Relaxed crystal structures

CoAlCrBSe6 (P-31m), relaxed in r2SCAN+rVV10:
{"group": "P-31m", "cell": {"a": 6.068, "c": 11.622}, "sites": [["Co", "2c", "1/3", "2/3", 0], ["Al", "2d", "1/3", "2/3", 0.5], ["Cr", "2e", 0, 0, 0.2754], ["B", "2e", 0, 0, 0.0714], ["Se", "6k", 0.3379, 0, 0.1175], ["Se", "6k", 0.3423, 0, 0.6278]]}

CoAlCrBSe6 (P-1), relaxed in r2SCAN+rVV10:
{"group": "P-1", "cell": {"a": 9.926, "b": 7.181, "c": 5.916, "alpha": 90.33, "beta": 93.38, "gamma": 100.75}, "sites": [["Co", "2i", 0.8332, 0.0783, 0.9751], ["Cr", "2i", 0.8309, 0.5865, 0.979], ["B", "2i", 0.7451, 0.8155, 0.4014], ["Al", "2i", 0.7407, 0.3112, 0.4121], ["Se", "2i", 0.65, 0.0112, 0.2247], ["Se", "2i", 0.6392, 0.5622, 0.2507], ["Se", "2i", 0.9338, 0.8705, 0.22], ["Se", "2i", 0.9463, 0.3509, 0.2163], ["Se", "2i", 0.7215, 0.814, 0.7373], ["Se", "2i", 0.7047, 0.2886, 0.7917]]}

CoAlCrBSe6 (P-1), relaxed in r2SCAN+rVV10:
{"group": "P-1", "cell": {"a": 8.065, "b": 7.166, "c": 7.337, "alpha": 89.11, "beta": 105.64, "gamma": 102.87}, "sites": [["B", "2i", 0.1189, 0.0314, 0.8754], ["Al", "2i", 0.1868, 0.5497, 0.8175], ["Co", "2i", 0.6745, 0.1597, 0.6718], ["Cr", "2i", 0.6707, 0.6764, 0.6747], ["Se", "2i", 0.3334, 0.0764, 0.089], ["Se", "2i", 0.3722, 0.6056, 0.1226], ["Se", "2i", 0.3607, 0.0763, 0.564], ["Se", "2i", 0.3364, 0.5933, 0.5581], ["Se", "2i", 0.0022, 0.2313, 0.7504], ["Se", "2i", 0.006, 0.7808, 0.7356]]}

CoBSe3 (C2/m), relaxed in r2SCAN+rVV10:
{"group": "C2/m", "cell": {"a": 15.031, "b": 3.44, "c": 6.463, "beta": 100.56}, "sites": [["B", "4i", 0.086, 0, 0.7961], ["Co", "4i", 0.3443, 0, 0.6823], ["Se", "4i", 0.1712, 0, 0.0811], ["Se", "4i", 0.1723, 0, 0.575], ["Se", "4i", 0.496, 0, 0.2461]]}

CoAlCrBSe6 (P-3), relaxed in r2SCAN+rVV10:
{"group": "P-3", "cell": {"a": 6.541, "c": 43.837}, "sites": [["Cr", "2d", "1/3", "2/3", 0], ["Se", "6g", 0.3607, 0, 0.0329], ["Al", "2c", 0, 0, 0.0408], ["Se", "2c", 0, 0, 0.0991], ["Se", "2d", "1/3", "2/3", 0.0991], ["Se", "2d", "1/3", "2/3", 0.9009], ["Cr", "6g", 0.6598, 0, 0.1285], ["Se", "6g", 0.3317, 0.0004, 0.16], ["Al", "6g", 0.3341, 0.0007, 0.213], ["Se", "2c", 0, 0, 0.2374], ["Se", "2d", "1/3", "2/3", 0.2372], ["Se", "2d", "1/3", "2/3", 0.7623], ["Se", "2d", "1/3", "2/3", 0.3194], ["Se", "6g", 0.8335, 0.1665, 0.3165], ["Co", "2c", 0, 0, 0.3484], ["Co", "6g", 0.5061, 0.0122, 0.3496], ["Se", "2d", "1/3", "2/3", 0.6173], ["Se", "6g", 0.1664, 0.8336, 0.3802], ["Se", "2d", "1/3", "2/3", 0.4599], ["Se", "6g", 0.8334, 0.1666, 0.46], ["B", "2c", 0, 0, 0.4808], ["B", "6g", 0.5, -0.0001, 0.4808]]}

CoAlCrBSe6 (P-3), relaxed in r2SCAN+rVV10:
{"group": "P-3", "cell": {"a": 6.516, "c": 43.853}, "sites": [["Al", "2d", "1/3", "2/3", 0.993], ["Se", "6g", 0.3283, -0.0311, 0.0318], ["Cr", "2d", "1/3", "2/3", 0.0691], ["Cr", "2c", 0, 0, 0.0588], ["Se", "6g", 0.6937, 0.0086, 0.0949], ["Cr", "2c", 0, 0, 0.1306], ["Cr", "2d", "1/3", "2/3", 0.8742], ["Se", "6g", 0.3425, -0.0064, 0.1562], ["Al", "6g", 0.3367, 0.0075, 0.2089], ["Se", "6g", 0.664, -0.0051, 0.2339], ["Se", "2d", "1/3", "2/3", 0.3178], ["Se", "6g", 0.837, 0.17, 0.3159], ["Co", "2c", 0, 0, 0.3479], ["Co", "6g", 0.5078, 0.0114, 0.3488], ["Se", "2d", "1/3", "2/3", 0.618], ["Se", "6g", 0.1689, 0.8353, 0.3798], ["Se", "2d", "1/3", "2/3", 0.4599], ["Se", "6g", 0.8334, 0.1666, 0.4599], ["B", "2c", 0, 0, 0.4808], ["B", "6g", 0.5, -0.0001, 0.4808]]}

CoAlCrBSe6 (C2/m), relaxed in r2SCAN+rVV10:
{"group": "C2/m", "cell": {"a": 6.192, "b": 10.708, "c": 12.195, "beta": 109.75}, "sites": [["Co", "4g", 0, 0.3335, 0], ["Cr", "4h", 0, 0.3278, 0.5], ["Al", "4i", 0.1084, 0, 0.1597], ["B", "4i", 0.9434, 0, 0.4264], ["Se", "4i", 0.4597, 0, 0.1188], ["Se", "8j", 0.8887, 0.1891, 0.1174], ["Se", "4i", 0.2349, 0, 0.3753], ["Se", "8j", 0.7519, 0.1612, 0.3734]]}

CoAlCrBSe6 (C2/m), relaxed in r2SCAN+rVV10:
{"group": "C2/m", "cell": {"a": 6.174, "b": 10.56, "c": 12.378, "beta": 109.5}, "sites": [["Cr", "4g", 0, 0.3379, 0], ["Co", "4h", 0, 0.3284, 0.5], ["Al", "4i", 0.122, 0, 0.1734], ["B", "4i", 0.9459, 0, 0.4277], ["Se", "4i", 0.4711, 0, 0.1391], ["Se", "8j", 0.9015, 0.1856, 0.1295], ["Se", "4i", 0.2507, 0, 0.3861], ["Se", "8j", 0.7572, 0.1682, 0.3862]]}

CoAlCrBSe6 (P-1), relaxed in r2SCAN+rVV10:
{"group": "P-1", "cell": {"a": 6.589, "b": 6.589, "c": 42.72, "alpha": 89.95, "beta": 89.97, "gamma": 120.47}, "sites": [["Cr", "2i", 0.3333, 0.6667, 0], ["Se", "2i", 0.359, -0.0008, 0.0336], ["Se", "2i", -0.0007, 0.359, 0.0336], ["Se", "2i", 0.6392, 0.6392, 0.0335], ["Al", "2i", 0.0004, 0.0003, 0.0417], ["Se", "2i", 0.0006, 0.0003, 0.1014], ["Se", "2i", 0.334, 0.6671, 0.1014], ["Se", "2i", 0.6673, 0.3337, 0.1014], ["Cr", "2i", 0.6607, 0.0008, 0.1314], ["Cr", "2i", 0.0011, 0.6604, 0.1314], ["Cr", "2i", 0.3414, 0.341, 0.1313], ["Se", "2i", 0.3334, 0.0014, 0.1635], ["Se", "2i", 0.0019, 0.3331, 0.1635], ["Se", "2i", 0.6703, 0.6701, 0.1635], ["Al", "2i", 0.3363, 0.0017, 0.218], ["Al", "2i", 0.0012, 0.3354, 0.218], ["Al", "2i", 0.6676, 0.6666, 0.218], ["Se", "2i", 0.0025, 0.002, 0.2426], ["Se", "2i", 0.3358, 0.6686, 0.2428], ["Se", "2i", 0.6692, 0.3353, 0.2428], ["Se", "2i", 0.3312, 0.6719, 0.329], ["Se", "2i", 0.8314, 0.1718, 0.3218], ["Se", "2i", 0.8286, 0.6665, 0.3218], ["Se", "2i", 0.3367, 0.1745, 0.3218], ["B", "2i", -0.0007, 0.0035, 0.3377], ["B", "2i", -0.0013, 0.0035, 0.3769], ["Co", "2i", 0.512, 0.0276, 0.3578], ["Co", "2i", -0.0251, 0.4905, 0.3578], ["Co", "2i", 0.5073, 0.4953, 0.3579], ["Se", "2i", 0.6624, 0.3395, 0.3926], ["Se", "2i", 0.1671, 0.8348, 0.391], ["Se", "2i", 0.1658, 0.3423, 0.3908], ["Se", "2i", 0.6596, 0.8361, 0.3908], ["Se", "2i", 0.3386, 0.6621, 0.4643], ["Se", "2i", 0.8386, 0.162, 0.464], ["Se", "2i", 0.831, 0.6703, 0.4658], ["Se", "2i", 0.3303, 0.1696, 0.4658], ["B", "2i", 0.4969, 0.0032, 0.4798], ["B", "2i", -0.0029, 0.5034, 0.4798], ["Co", "1b", 0, 0, 0.5], ["Co", "1h", 0.5, 0.5, 0.5]]}

CoAlCrBSe6 (P3), relaxed in r2SCAN+rVV10:
{"group": "P3", "cell": {"a": 6.572, "c": 43.266}, "sites": [["Cr", "1b", "1/3", "2/3", 0], ["Cr", "1c", "2/3", "1/3", 0], ["Se", "3d", 0.3599, 0, 0.0332], ["Se", "3d", 0.6401, 0, 0.9667], ["Al", "1a", 0, 0, 0.0412], ["Al", "1a", 0, 0, 0.9594], ["Se", "1a", 0, 0, 0.1001], ["Se", "1b", "1/3", "2/3", 0.1001], ["Se", "1c", "2/3", "1/3", 0.1001], ["Se", "1a", 0, 0, 0.8999], ["Se", "1b", "1/3", "2/3", 0.9], ["Se", "1c", "2/3", "1/3", 0.9], ["Cr", "3d", 0.6597, 0, 0.1297], ["Cr", "3d", 0.3402, 0, 0.8704], ["Se", "3d", 0.3317, 0.0005, 0.1614], ["Se", "3d", 0.6682, -0.0005, 0.8384], ["Al", "3d", 0.3342, 0.001, 0.2152], ["Al", "3d", 0.6657, -0.0009, 0.785], ["Se", "1a", 0, 0, 0.2397], ["Se", "1b", "1/3", "2/3", 0.2393], ["Se", "1c", "2/3", "1/3", 0.24], ["Se", "1a", 0, 0, 0.7602], ["Se", "1b", "1/3", "2/3", 0.7598], ["Se", "1c", "2/3", "1/3", 0.7605], ["Se", "1b", "1/3", "2/3", 0.322], ["Se", "3d", 0.8333, 0.1667, 0.3203], ["Co", "1a", 0, 0, 0.3529], ["Co", "3d", 0.5029, 0.0058, 0.3535], ["Se", "1c", "2/3", "1/3", 0.385], ["Se", "3d", 0.1666, 0.8334, 0.3836], ["Se", "1b", "1/3", "2/3", 0.4497], ["Se", "3d", 0.8337, 0.1663, 0.4496], ["Co", "1a", 0, 0, 0.4804], ["Co", "3d", 0.5004, 0.0009, 0.4803], ["Se", "1c", "2/3", "1/3", 0.513], ["Se", "3d", 0.1668, 0.8332, 0.5128], ["Se", "1b", "1/3", "2/3", 0.5935], ["Se", "3d", 0.8334, 0.1666, 0.5938], ["B", "1a", 0, 0, 0.6149], ["B", "3d", 0.4997, -0.0007, 0.6147], ["B", "1a", 0, 0, 0.6537], ["B", "3d", 0.4997, -0.0005, 0.6535], ["Se", "1c", "2/3", "1/3", 0.6743], ["Se", "3d", 0.1667, 0.8333, 0.6749]]}

CoAlCrBSe6 (C2/m), relaxed in r2SCAN+rVV10:
{"group": "C2/m", "cell": {"a": 6.183, "b": 10.678, "c": 11.781, "beta": 99.7}, "sites": [["Co", "4g", 0, 0.3329, 0], ["Cr", "4h", 0, 0.172, 0.5], ["Al", "4i", 0.0505, 0, 0.1611], ["B", "4i", 0.4844, 0, 0.4274], ["Se", "4i", 0.4147, 0, 0.1159], ["Se", "8j", 0.8466, 0.1901, 0.1172], ["Se", "4i", 0.1425, 0, 0.3754], ["Se", "8j", 0.624, 0.1613, 0.3747]]}

CoAlCrBSe6 (P1), relaxed in r2SCAN+rVV10:
{"group": "P1", "cell": {"a": 6.666, "b": 6.666, "c": 31.913, "alpha": 87.71, "beta": 85.5, "gamma": 60.23}, "sites": [["Co", "1a", 0, 0, 0], ["Co", "1a", 0.0012, 0.5067, 0.9999], ["Co", "1a", 0.0984, 0.1681, 0.1984], ["Co", "1a", 0.4945, 0.5055, 0], ["Co", "1a", 0.5872, 0.1657, 0.1985], ["Co", "1a", 0.5901, 0.6759, 0.1984], ["Al", "1a", 0.0433, 0.3656, 0.3886], ["Al", "1a", 0.2815, 0.0409, 0.6139], ["Al", "1a", 0.3623, 0.7065, 0.3885], ["Al", "1a", 0.6195, 0.3623, 0.6139], ["Al", "1a", 0.7025, 0.0453, 0.3885], ["Al", "1a", 0.9608, 0.7029, 0.6139], ["Cr", "1a", 0.0693, 0.5052, 0.8085], ["Cr", "1a", 0.0725, 0.0004, 0.8089], ["Cr", "1a", 0.3285, 0.3703, 0.5012], ["Cr", "1a", 0.5655, 0.508, 0.8088], ["Cr", "1a", 0.7953, 0.3373, 0.0995], ["Cr", "1a", 0.9949, 0.0369, 0.5012], ["B", "1a", 0.0839, 0.6709, 0.2215], ["B", "1a", 0.1037, 0.6709, 0.1678], ["B", "1a", 0.4869, 0.0037, 0.031], ["B", "1a", 0.5067, 0.0039, 0.9773], ["B", "1a", 0.5593, 0.0054, 0.8359], ["B", "1a", 0.579, 0.0056, 0.7822], ["Se", "1a", 0.0082, 0.3727, 0.4613], ["Se", "1a", 0.0438, 0.706, 0.3552], ["Se", "1a", 0.1374, 0.1766, 0.0449], ["Se", "1a", 0.1496, 0.6712, 0.044], ["Se", "1a", 0.218, 0.6708, 0.8574], ["Se", "1a", 0.2216, 0.1696, 0.8586], ["Se", "1a", 0.2415, 0.3368, 0.2436], ["Se", "1a", 0.244, 0.8384, 0.2433], ["Se", "1a", 0.2796, 0.7013, 0.6472], ["Se", "1a", 0.3155, 0.0348, 0.5411], ["Se", "1a", 0.3436, 0.7049, 0.4612], ["Se", "1a", 0.3466, 0.836, 0.956], ["Se", "1a", 0.3477, 0.3389, 0.9559], ["Se", "1a", 0.3854, 0.0355, 0.3553], ["Se", "1a", 0.4227, 0.3341, 0.7582], ["Se", "1a", 0.4231, 0.8401, 0.7584], ["Se", "1a", 0.4406, 0.0019, 0.1544], ["Se", "1a", 0.4532, 0.4972, 0.1541], ["Se", "1a", 0.6088, 0.0302, 0.6472], ["Se", "1a", 0.6472, 0.3704, 0.5411], ["Se", "1a", 0.6542, 0.1762, 0.0449], ["Se", "1a", 0.6547, 0.6593, 0.0449], ["Se", "1a", 0.6759, 0.0359, 0.4612], ["Se", "1a", 0.7148, 0.3778, 0.3559], ["Se", "1a", 0.7156, 0.6758, 0.8586], ["Se", "1a", 0.7171, 0.1707, 0.8581], ["Se", "1a", 0.7416, 0.8364, 0.2436], ["Se", "1a", 0.7428, 0.3354, 0.2401], ["Se", "1a", 0.8472, 0.3375, 0.9584], ["Se", "1a", 0.8496, 0.8371, 0.9559], ["Se", "1a", 0.9162, 0.8401, 0.7582], ["Se", "1a", 0.919, 0.3355, 0.7605], ["Se", "1a", 0.9352, 0.0154, 0.1542], ["Se", "1a", 0.9366, 0.4982, 0.154], ["Se", "1a", 0.9377, 0.3728, 0.6463], ["Se", "1a", 0.9796, 0.7031, 0.5411]]}

CoAlCrBSe6 (P3), relaxed in r2SCAN+rVV10:
{"group": "P3", "cell": {"a": 6.53, "c": 44.043}, "sites": [["Se", "3d", 0.6677, 0.0004, 0.7621], ["Al", "3d", 0.3349, 0.0001, 0.7864], ["Se", "3d", 0.3389, -0.0003, 0.8394], ["Cr", "1a", 0, 0, 0.8682], ["Cr", "1b", "1/3", "2/3", 0.872], ["Cr", "1c", "2/3", "1/3", 0.872], ["Se", "3d", 0.6787, 0.0001, 0.901], ["Cr", "1a", 0, 0, 0.9389], ["Se", "3d", 0.3185, -0.0002, 0.9699], ["Cr", "3d", 0.6693, -0.0004, 0.0026], ["Se", "1a", 0, 0, 0.0325], ["Se", "1b", "1/3", "2/3", 0.0306], ["Se", "1c", "2/3", "1/3", 0.0303], ["Al", "1a", 0, 0, 0.0909], ["Se", "3d", 0.3651, 0.0015, 0.0962], ["Al", "1b", "1/3", "2/3", 0.1306], ["Cr", "1c", "2/3", "1/3", 0.1299], ["Se", "3d", 0.6748, 0.0017, 0.159], ["Al", "3d", 0.6623, 0.0008, 0.2114], ["Se", "3d", 0.3301, -0.001, 0.2363], ["Se", "1b", "1/3", "2/3", 0.3202], ["Se", "3d", 0.8299, 0.1629, 0.3182], ["Co", "1a", 0, 0, 0.3499], ["Co", "3d", 0.504, 0.0122, 0.3509], ["Se", "1c", "2/3", "1/3", 0.3839], ["Se", "3d", 0.1647, 0.8311, 0.3816], ["Se", "1b", "1/3", "2/3", 0.4612], ["Se", "3d", 0.8334, 0.1666, 0.4613], ["B", "1a", 0, 0, 0.4821], ["B", "3d", 0.4999, -0.0002, 0.482], ["B", "1a", 0, 0, 0.5203], ["B", "3d", 0.4999, -0.0001, 0.5202], ["Se", "1c", "2/3", "1/3", 0.541], ["Se", "3d", 0.1667, 0.8332, 0.541], ["Se", "1b", "1/3", "2/3", 0.6212], ["Se", "3d", 0.8354, 0.1687, 0.6194], ["Co", "1a", 0, 0, 0.6507], ["Co", "3d", 0.5062, 1.0085, 0.6515], ["Se", "1c", "2/3", "1/3", 0.6847], ["Se", "3d", 0.1701, 0.8369, 0.6828]]}

CoAlCrBSe6 (R3), relaxed in r2SCAN+rVV10:
{"group": "R3", "cell": {"a": 6.113, "c": 68.836}, "sites": [["Co", "3a", 0, 0, -0.001], ["Co", "3a", 0, 0, 0.0368], ["Co", "3a", 0, 0, 0.3334], ["Co", "3a", 0, 0, 0.6667], ["Al", "3a", 0, 0, 0.1624], ["Al", "3a", 0, 0, 0.4945], ["Al", "3a", 0, 0, 0.5417], ["Al", "3a", 0, 0, 0.9219], ["Cr", "3a", 0, 0, 0.0799], ["Cr", "3a", 0, 0, 0.4117], ["Cr", "3a", 0, 0, 0.5882], ["Cr", "3a", 0, 0, 0.7451], ["B", "3a", 0, 0, 0.2405], ["B", "3a", 0, 0, 0.2652], ["B", "3a", 0, 0, 0.8196], ["B", "3a", 0, 0, 0.8444], ["Se", "9b", 0.0017, 0.3194, 0.2752], ["Se", "9b", 0.0004, 0.3388, 0.099], ["Se", "9b", -0.0001, 0.6664, 0.3904], ["Se", "9b", -0.0003, 0.333, 0.6839], ["Se", "9b", 0.0035, 0.6613, 0.8984], ["Se", "9b", 0.0039, 0.6702, 0.3156], ["Se", "9b", 0.006, 0.6868, 0.8089], ["Se", "9b", 0.009, 0.337, 0.5197]]}

CoAlCrBSe6 (R3), relaxed in r2SCAN:
{"group": "R3", "cell": {"a": 6.133, "c": 70.061}, "sites": [["Co", "3a", 0, 0, -0.001], ["Co", "3a", 0, 0, 0.0366], ["Co", "3a", 0, 0, 0.3333], ["Co", "3a", 0, 0, 0.6667], ["Al", "3a", 0, 0, 0.1629], ["Al", "3a", 0, 0, 0.4951], ["Al", "3a", 0, 0, 0.5417], ["Al", "3a", 0, 0, 0.9215], ["Cr", "3a", 0, 0, 0.0794], ["Cr", "3a", 0, 0, 0.4112], ["Cr", "3a", 0, 0, 0.5879], ["Cr", "3a", 0, 0, 0.7446], ["B", "3a", 0, 0, 0.2404], ["B", "3a", 0, 0, 0.2647], ["B", "3a", 0, 0, 0.8204], ["B", "3a", 0, 0, 0.8449], ["Se", "9b", 0.001, 0.3184, 0.2745], ["Se", "9b", 0.0002, 0.3391, 0.0981], ["Se", "9b", -0.0016, 0.6649, 0.3902], ["Se", "9b", 0.0005, 0.3338, 0.6835], ["Se", "9b", 0.0028, 0.6593, 0.8985], ["Se", "9b", 0.004, 0.6704, 0.3159], ["Se", "9b", 0.0062, 0.6876, 0.8099], ["Se", "9b", 0.0102, 0.3364, 0.5199]]}
